Relaxed structures: I41/amd Sn(100) on P63/mmc WB2(0001)

5 cells of Sn(100) on 12 of WB2(0001), with [010] along [11-20]; the film is strained by +3.0% and −1.9% in the plane and −0.4% along its normal. The learned potential PET-MAD placed the film on the substrate, for up to three pairs of terminations. DFT then relaxed up to 6 Å on each side of the interface, with the rest of the substrate held and the rest of the film rigid, and the same atoms of each slab alone.

The interface (B96Sn40W48), relaxed in r2SCAN+rVV10:
184
Lattice="-6.0117 0 0 0 -15.6189 0 0 0 38.4" pbc="T T F"
B -6.011 -13.885 7.556
B -3.005 -13.885 7.556
B -4.507 -13.017 7.569
B -1.501 -13.017 7.569
B -4.508 -11.282 7.556
B -1.502 -11.282 7.556
B -6.01 -10.414 7.569
B -3.004 -10.414 7.569
B -6.011 -8.679 7.556
B -3.005 -8.679 7.556
B -4.507 -7.811 7.569
B -1.501 -7.811 7.569
B -4.508 -6.076 7.556
B -1.502 -6.076 7.556
B -6.01 -5.208 7.569
B -3.004 -5.208 7.569
B -6.011 -3.473 7.556
B -3.005 -3.473 7.556
B -4.507 -2.605 7.569
B -1.501 -2.605 7.569
B -4.508 -0.87 7.556
B -1.502 -0.87 7.556
B -6.01 -0.002 7.569
B -3.004 -0.002 7.569
W -4.506 -14.75 9.135
W -1.5 -14.75 9.135
W -6.009 -12.147 9.135
W -3.003 -12.147 9.135
W -4.506 -9.544 9.135
W -1.5 -9.544 9.135
W -6.009 -6.941 9.135
W -3.003 -6.941 9.135
W -4.506 -4.338 9.135
W -1.5 -4.338 9.135
W -6.009 -1.734 9.135
W -3.003 -1.734 9.135
B -3.006 -13.884 10.723
B 0 -13.884 10.723
B -4.508 -11.281 10.723
B -1.503 -11.281 10.723
B -3.006 -8.678 10.723
B 0 -8.678 10.723
B -4.508 -6.075 10.723
B -1.503 -6.075 10.723
B -3.006 -3.472 10.723
B 0 -3.472 10.723
B -4.508 -0.869 10.723
B -1.503 -0.869 10.723
B -4.509 -14.754 11.373
B -1.503 -14.754 11.373
B -3.006 -12.151 11.373
B 0 -12.151 11.373
B -4.509 -9.548 11.373
B -1.503 -9.548 11.373
B -3.006 -6.945 11.373
B 0 -6.945 11.373
B -4.509 -4.341 11.373
B -1.503 -4.341 11.373
B -3.006 -1.738 11.373
B 0 -1.738 11.373
W -3.006 -13.883 12.934
W 0 -13.883 12.934
W -4.509 -11.28 12.934
W -1.503 -11.28 12.934
W -3.006 -8.677 12.934
W 0 -8.677 12.934
W -4.509 -6.074 12.934
W -1.503 -6.074 12.934
W -3.006 -3.471 12.934
W 0 -3.471 12.934
W -4.509 -0.868 12.934
W -1.503 -0.868 12.934
B -4.509 -14.751 14.527
B -1.503 -14.751 14.527
B -4.509 -13.016 14.527
B -1.503 -13.016 14.527
B -3.006 -12.148 14.527
B 0 -12.148 14.527
B -3.006 -10.413 14.527
B 0 -10.413 14.527
B -4.509 -9.545 14.527
B -1.503 -9.545 14.527
B -4.509 -7.809 14.527
B -1.503 -7.809 14.527
B -3.006 -6.942 14.527
B 0 -6.942 14.527
B -3.006 -5.206 14.527
B 0 -5.206 14.527
B -4.509 -4.339 14.527
B -1.503 -4.339 14.527
B -4.509 -2.603 14.527
B -1.503 -2.603 14.527
B -3.006 -1.735 14.527
B 0 -1.735 14.527
B -3.006 0 14.527
B 0 0 14.527
W -6.011 -13.884 16.131
W -3.003 -13.884 16.131
W -4.511 -11.286 16.136
W -1.505 -11.287 16.137
W -6.01 -8.67 16.131
W -3.004 -8.67 16.131
W -4.511 -6.072 16.143
W -1.505 -6.073 16.14
W -6.008 -3.472 16.12
W -3.006 -3.473 16.12
W -4.508 -0.87 16.11
W -1.502 -0.866 16.116
B -4.505 -14.748 17.729
B -1.5 -14.749 17.738
B -4.507 -9.544 17.736
B -1.501 -9.544 17.736
B -4.506 -4.332 17.739
B -1.5 -4.334 17.732
B -6.009 -1.73 17.707
B -3.005 -1.73 17.707
B -3.008 -12.157 17.756
B -0.004 -12.157 17.756
B -3.011 -6.931 17.76
B -0.003 -6.931 17.759
B -4.507 -0.868 18.338
B -1.502 -0.867 18.348
B -6.006 -13.893 18.383
B -3.003 -13.892 18.383
B -4.514 -11.289 18.39
B -1.508 -11.29 18.39
B -6.008 -8.675 18.384
B -3.002 -8.675 18.385
B -4.516 -6.057 18.404
B -1.51 -6.058 18.399
B -6.005 -3.457 18.356
B -3 -3.457 18.357
W -3.003 -1.722 19.835
W -0.001 -1.721 19.835
W -4.5 -14.785 19.863
W -1.494 -14.79 19.885
W -3.019 -12.161 19.907
W -0.013 -12.161 19.908
W -4.499 -9.546 19.862
W -1.492 -9.55 19.861
W -3.024 -6.936 19.913
W -0.015 -6.938 19.912
W -4.498 -4.28 19.883
W -1.49 -4.299 19.862
Sn -5.949 -14.118 22.21
Sn -2.991 -14.103 22.205
Sn -4.61 -11.11 22.219
Sn -1.602 -11.138 22.22
Sn -1.605 -7.971 22.213
Sn -4.608 -7.942 22.215
Sn -5.993 -4.973 22.194
Sn -2.946 -4.956 22.196
Sn -4.518 -2.008 22.175
Sn -1.512 -1.422 22.18
Sn -2.487 -14.192 25.148
Sn -5.486 -4.874 25.144
Sn -2.474 -4.819 25.146
Sn -4.903 -1.759 25.117
Sn -1.899 -1.693 25.116
Sn -5.488 -14.248 25.156
Sn -4.928 -11.114 25.165
Sn -1.92 -11.099 25.164
Sn -4.921 -7.965 25.163
Sn -1.916 -7.948 25.163
Sn -2.104 -12.517 28.048
Sn -2.104 -9.393 28.048
Sn -2.104 -6.269 28.048
Sn -2.104 -3.145 28.048
Sn -2.104 -0.021 28.048
Sn -5.107 -12.788 28.05
Sn -5.107 -9.664 28.05
Sn -5.107 -6.54 28.05
Sn -5.107 -3.416 28.05
Sn -5.107 -0.292 28.05
Sn -5.12 -14.19 30.792
Sn -2.111 -14.241 30.79
Sn -5.12 -11.066 30.792
Sn -2.111 -11.117 30.79
Sn -2.111 -7.993 30.79
Sn -5.12 -7.942 30.792
Sn -2.111 -4.869 30.79
Sn -5.12 -4.819 30.792
Sn -5.12 -1.695 30.792
Sn -2.111 -1.746 30.79

The strained slab of I41/amd Sn(100) alone (Sn40), relaxed in r2SCAN+rVV10:
40
Lattice="-6.0117 0 0 0 -15.6189 0 0 0 21.6" pbc="T T F"
Sn -5.085 -12.63 6.639
Sn -2.079 -12.65 6.64
Sn -5.085 -9.506 6.639
Sn -2.079 -9.525 6.638
Sn -5.085 -6.383 6.638
Sn -2.08 -6.403 6.639
Sn -5.084 -3.26 6.639
Sn -2.078 -3.278 6.64
Sn -2.079 -0.155 6.64
Sn -5.084 -0.135 6.638
Sn -5.081 -14.164 9.317
Sn -2.075 -14.237 9.318
Sn -2.074 -11.113 9.316
Sn -5.08 -11.04 9.317
Sn -2.074 -7.99 9.317
Sn -5.08 -7.916 9.316
Sn -2.074 -4.867 9.317
Sn -5.08 -4.793 9.316
Sn -5.082 -1.669 9.316
Sn -2.076 -1.742 9.318
Sn -5.081 -12.777 12.278
Sn -2.078 -12.506 12.276
Sn -5.081 -9.653 12.278
Sn -2.078 -9.383 12.276
Sn -5.081 -6.53 12.278
Sn -2.078 -6.259 12.276
Sn -5.081 -3.406 12.278
Sn -2.078 -3.135 12.276
Sn -5.081 -0.282 12.278
Sn -2.078 -0.011 12.276
Sn -5.093 -14.18 15.021
Sn -2.085 -14.23 15.018
Sn -5.093 -11.056 15.021
Sn -2.085 -11.107 15.018
Sn -2.085 -7.983 15.018
Sn -5.093 -7.932 15.021
Sn -2.085 -4.859 15.018
Sn -5.093 -4.808 15.021
Sn -5.093 -1.685 15.021
Sn -2.085 -1.735 15.018
